Relaxed structures: Pm-3m ZrRu(111) on I4/mcm Zr2Ni(110)

4 cells of ZrRu(111) on 3 of Zr2Ni(110), with [1-10] along [1-13]; the film is strained by −0.9% and −1.5% in the plane and +1.5% along its normal. The learned potential PET-MAD placed the film on the substrate, for up to three pairs of terminations. DFT then relaxed up to 6 Å on each side of the interface, with the rest of the substrate held and the rest of the film rigid, and the same atoms of each slab alone.

The interface (18 Ni, 28 Ru and 64 Zr atoms), relaxed in r2SCAN+rVV10:
110
Lattice="7.8525 4.5614 0 -7.8525 4.5614 0 0 0 40.32" pbc="T T F"
Zr -0.002 0.874 7.439
Zr -2.619 5.435 7.439
Zr 2.616 5.435 7.439
Zr -5.235 3.708 7.46
Zr 0 3.708 7.46
Zr 5.235 3.708 7.46
Zr -2.619 2.288 8.61
Zr 2.616 2.288 8.61
Zr -0.001 6.85 8.61
Ni -6.546 4.569 9.555
Ni -3.925 4.568 9.555
Ni -1.311 4.569 9.555
Ni 1.31 4.568 9.555
Ni 3.924 4.569 9.555
Ni 6.545 4.568 9.555
Zr -0.002 2.284 10.33
Zr -2.62 6.845 10.33
Zr 2.615 6.845 10.33
Zr -2.62 3.777 11.836
Zr 2.615 3.777 11.836
Zr -5.238 5.346 11.836
Zr -0.003 5.346 11.836
Zr 5.232 5.346 11.836
Zr -0.002 8.338 11.836
Zr 0 2.281 13.352
Zr -2.617 6.842 13.352
Zr 2.618 6.842 13.352
Ni -6.544 4.561 14.136
Ni -3.926 4.561 14.136
Ni -1.309 4.561 14.136
Ni 1.309 4.561 14.136
Ni 3.926 4.561 14.136
Ni 6.544 4.561 14.136
Zr 2.624 2.28 14.835
Zr -2.604 2.28 14.896
Zr -0.006 6.842 15.04
Zr -0.028 0.825 16.397
Zr -0.029 3.735 16.396
Zr -5.205 3.796 16.379
Zr 5.245 3.817 16.427
Zr -2.607 5.304 16.428
Zr 2.647 5.326 16.38
Zr -2.642 2.281 17.809
Zr 2.606 2.28 17.788
Ni -6.569 4.526 18.381
Ni 1.284 4.596 18.381
Ni -2.691 6.842 18.439
Ni -1.347 4.547 18.922
Ni 6.505 4.577 18.922
Ni 2.617 6.842 18.916
Zr -0.034 6.843 19.303
Zr 0.022 2.282 19.573
Zr 3.872 4.529 19.578
Zr -3.981 4.597 19.578
Ru -2.644 2.283 20.594
Ru -6.587 4.549 20.767
Ru 1.266 4.578 20.767
Ru -2.627 6.845 20.793
Zr 2.588 2.283 21.558
Zr 6.525 4.543 21.577
Zr -1.327 4.584 21.577
Zr 2.558 6.844 21.57
Ru -0.039 2.283 22.534
Ru -3.954 4.555 22.541
Ru 3.898 4.573 22.541
Ru -0.033 6.845 22.545
Zr -2.649 2.283 23.452
Zr -6.571 4.566 23.491
Zr 1.282 4.562 23.491
Zr -2.651 6.845 23.499
Ru 2.586 2.283 24.438
Ru -1.339 4.561 24.433
Ru 6.514 4.567 24.433
Ru 2.589 6.845 24.431
Zr -0.037 2.283 25.384
Zr -3.954 4.556 25.387
Zr 3.898 4.571 25.387
Zr -0.031 6.845 25.381
Ru -2.652 2.283 26.321
Ru -6.578 4.564 26.321
Ru 1.274 4.564 26.321
Ru -2.652 6.845 26.321
Zr 2.583 2.283 27.275
Zr -1.343 4.564 27.275
Zr 6.509 4.564 27.275
Zr 2.583 6.844 27.275
Ru -0.033 2.28 28.236
Ru -3.959 4.561 28.236
Ru 3.893 4.561 28.236
Ru -0.033 6.842 28.236
Zr -2.649 2.281 29.195
Zr -6.575 4.562 29.195
Zr 1.278 4.562 29.195
Zr -2.648 6.843 29.195
Ru 2.587 2.278 30.159
Ru -1.339 4.559 30.159
Ru 6.514 4.559 30.159
Ru 2.587 6.84 30.159
Zr -0.028 2.279 31.148
Zr -3.954 4.56 31.148
Zr 3.899 4.56 31.148
Zr -0.028 6.841 31.148
Ru -2.647 2.277 31.913
Ru -6.573 4.557 31.913
Ru 1.279 4.557 31.913
Ru -2.647 6.838 31.913
Zr 2.598 2.28 32.874
Zr -1.328 4.561 32.874
Zr 6.524 4.561 32.874
Zr 2.598 6.842 32.874

The strained slab of Pm-3m ZrRu(111) alone (28 Ru and 28 Zr atoms), relaxed in r2SCAN+rVV10:
56
Lattice="7.8525 4.5614 0 -7.8525 4.5614 0 0 0 25.6" pbc="T T F"
Ru -2.644 2.288 6.832
Ru -6.57 4.569 6.832
Ru 1.283 4.569 6.832
Ru -2.644 6.85 6.832
Zr 2.598 2.289 7.443
Zr -1.328 4.569 7.443
Zr 6.524 4.569 7.443
Zr 2.598 6.85 7.443
Ru -0.022 2.289 8.441
Ru -3.949 4.569 8.441
Ru 3.904 4.569 8.441
Ru -0.022 6.85 8.441
Zr -2.635 2.289 9.335
Zr -6.562 4.57 9.335
Zr 1.291 4.57 9.335
Zr -2.635 6.85 9.335
Ru 2.606 2.289 10.31
Ru -1.32 4.569 10.31
Ru 6.533 4.569 10.31
Ru 2.606 6.85 10.31
Zr -0.013 2.289 11.242
Zr -3.94 4.57 11.242
Zr 3.913 4.57 11.242
Zr -0.013 6.85 11.242
Ru -2.625 2.289 12.206
Ru -6.551 4.57 12.206
Ru 1.301 4.57 12.206
Ru -2.625 6.85 12.206
Zr 2.61 2.289 13.159
Zr -1.317 4.57 13.159
Zr 6.536 4.57 13.159
Zr 2.61 6.85 13.159
Ru -0.007 2.286 14.12
Ru -3.933 4.567 14.12
Ru 3.92 4.567 14.12
Ru -0.007 6.848 14.12
Zr -2.622 2.287 15.079
Zr -6.548 4.568 15.079
Zr 1.304 4.568 15.079
Zr -2.622 6.849 15.079
Ru 2.614 2.284 16.043
Ru -1.312 4.565 16.043
Ru 6.54 4.565 16.043
Ru 2.614 6.846 16.043
Zr -0.001 2.285 17.032
Zr -3.927 4.566 17.032
Zr 3.925 4.566 17.032
Zr -0.001 6.847 17.032
Ru -2.62 2.283 17.797
Ru -6.547 4.563 17.797
Ru 1.306 4.563 17.797
Ru -2.62 6.844 17.797
Zr 2.625 2.286 18.759
Zr -1.302 4.567 18.759
Zr 6.551 4.567 18.759
Zr 2.625 6.847 18.759

The interface (18 Ni, 28 Ru and 64 Zr atoms), relaxed in r2SCAN+rVV10:
110
Lattice="7.8525 4.5614 0 -7.8525 4.5614 0 0 0 40.32" pbc="T T F"
Zr -0.002 2.284 7.188
Zr -2.62 6.846 7.188
Zr 2.615 6.846 7.188
Ni -6.547 4.563 7.827
Ni -3.932 4.565 7.828
Ni -1.312 4.563 7.827
Ni 1.303 4.565 7.828
Ni 3.923 4.563 7.827
Ni 6.538 4.565 7.828
Zr -2.619 2.281 8.663
Zr 2.616 2.281 8.663
Zr -0.002 6.843 8.663
Zr -0.005 0.789 10.079
Zr -5.242 3.772 10.082
Zr -0.006 3.772 10.082
Zr 5.229 3.772 10.082
Zr -2.623 5.351 10.079
Zr 2.612 5.351 10.079
Zr -2.618 2.283 11.61
Zr 2.617 2.283 11.61
Zr -0.001 6.844 11.61
Ni -6.544 4.561 12.405
Ni -3.926 4.561 12.405
Ni -1.309 4.561 12.405
Ni 1.309 4.561 12.405
Ni 3.926 4.561 12.405
Ni 6.544 4.561 12.405
Zr 0 2.281 13.188
Zr -2.617 6.842 13.188
Zr 2.618 6.842 13.188
Zr -0.012 5.325 14.591
Zr -0.012 8.413 14.631
Zr -2.623 3.744 14.679
Zr 2.636 3.776 14.732
Zr 5.243 5.329 14.75
Zr -5.245 5.367 14.768
Zr 2.679 6.973 15.978
Zr 0.072 2.209 16.257
Zr -2.881 6.862 16.317
Ni -1.481 4.625 16.865
Ni 1.299 4.647 16.864
Ni 3.824 4.603 17.127
Ni -3.987 4.514 17.166
Ni 6.433 4.55 17.194
Zr -0.121 6.938 17.209
Ni -6.465 4.499 17.298
Zr -2.567 2.255 17.805
Zr 2.495 2.395 18.169
Zr 2.427 6.252 18.75
Zr -0.165 4.061 18.89
Zr -0.041 1.036 19.31
Zr 4.645 4.25 19.67
Zr -3.692 4.525 19.741
Zr -0.023 6.892 20.151
Ru -2.397 2.1 20.708
Ru 1.512 4.569 20.884
Ru -6.281 4.341 20.961
Ru -2.466 6.642 21.033
Zr 2.711 2.178 21.619
Zr -1.132 4.323 21.825
Zr 2.908 6.669 21.772
Zr 6.721 4.458 21.981
Ru -3.724 4.396 22.745
Ru 0.192 2.115 22.778
Ru 4.126 4.391 22.765
Ru 0.191 6.674 22.843
Zr -2.432 2.132 23.737
Zr -6.302 4.411 23.703
Zr 1.52 4.392 23.684
Zr -2.479 6.652 23.721
Ru 2.802 2.122 24.649
Ru -1.112 4.392 24.665
Ru 6.742 4.394 24.701
Ru 2.819 6.674 24.662
Zr 0.204 2.117 25.611
Zr -3.735 4.393 25.623
Zr 4.113 4.394 25.616
Zr 0.197 6.672 25.606
Ru -2.426 2.115 26.555
Ru -6.353 4.395 26.555
Ru 1.5 4.395 26.555
Ru -2.426 6.676 26.555
Zr 2.809 2.115 27.508
Zr -1.118 4.395 27.508
Zr 6.735 4.395 27.508
Zr 2.809 6.676 27.508
Ru 0.192 2.112 28.469
Ru -3.734 4.393 28.469
Ru 4.119 4.393 28.469
Ru 0.192 6.673 28.469
Zr -2.423 2.113 29.428
Zr -6.349 4.394 29.428
Zr 1.503 4.394 29.428
Zr -2.423 6.674 29.428
Ru 2.813 2.11 30.392
Ru -1.113 4.391 30.392
Ru 6.739 4.391 30.392
Ru 2.813 6.671 30.392
Zr 0.198 2.111 31.381
Zr -3.728 4.391 31.381
Zr 4.124 4.391 31.381
Zr 0.198 6.672 31.381
Ru -2.422 2.108 32.146
Ru -6.348 4.389 32.146
Ru 1.505 4.389 32.146
Ru -2.422 6.67 32.146
Zr 2.824 2.112 33.108
Zr -1.103 4.392 33.108
Zr 6.75 4.392 33.108
Zr 2.824 6.673 33.108
